Relaxed crystal structures

ScCrF6 (Fm-3m), relaxed in r2SCAN:
{"group": "Fm-3m", "cell": {"a": 7.825}, "sites": [["Sc", "4a", 0, 0, 0], ["Cr", "4b", 0.5, 0.5, 0.5], ["F", "24e", 0.2568, 0, 0]]}

CaNbF6 (R-3m), relaxed in r2SCAN:
{"group": "R-3m", "cell": {"a": 6.092, "c": 14.089}, "sites": [["Ca", "3a", 0, 0, 0], ["Nb", "3b", 0, 0, 0.5], ["F", "18h", 0.1585, 0.8415, 0.5756]]}

ErFeF6 (Fm-3m), relaxed in r2SCAN:
{"group": "Fm-3m", "cell": {"a": 8.145}, "sites": [["Er", "4a", 0, 0, 0], ["Fe", "4b", 0.5, 0.5, 0.5], ["F", "24e", 0.263, 0, 0]]}

ErCrF6 (Fm-3m), relaxed in r2SCAN:
{"group": "Fm-3m", "cell": {"a": 8.088}, "sites": [["Er", "4a", 0, 0, 0], ["Cr", "4b", 0.5, 0.5, 0.5], ["F", "24e", 0.2645, 0, 0]]}

VMoF6 (C2/m), relaxed in r2SCAN:
{"group": "C2/m", "cell": {"a": 9.236, "b": 5.597, "c": 5.29, "beta": 124.51}, "sites": [["V", "2a", 0, 0, 0], ["Mo", "2d", 0, 0.5, 0.5], ["F", "4i", 0.2459, 0, 0.3688], ["F", "8j", 0.0623, 0.2443, 0.8212]]}

AlCrF6 (Fm-3m), relaxed in r2SCAN:
{"group": "Fm-3m", "cell": {"a": 7.399}, "sites": [["Al", "4a", 0, 0, 0], ["Cr", "4b", 0.5, 0.5, 0.5], ["F", "24e", 0.2431, 0, 0]]}

Ca3MnZr4F24 (Pm-3m), relaxed in r2SCAN:
{"group": "Pm-3m", "cell": {"a": 8.455}, "sites": [["Mn", "1a", 0, 0, 0], ["Ca", "3c", 0, 0.5, 0.5], ["Zr", "1b", 0.5, 0.5, 0.5], ["Zr", "3d", 0.5, 0, 0], ["F", "6e", 0.2578, 0, 0], ["F", "6f", 0.2627, 0.5, 0.5], ["F", "12h", 0.2369, 0.5, 0]]}
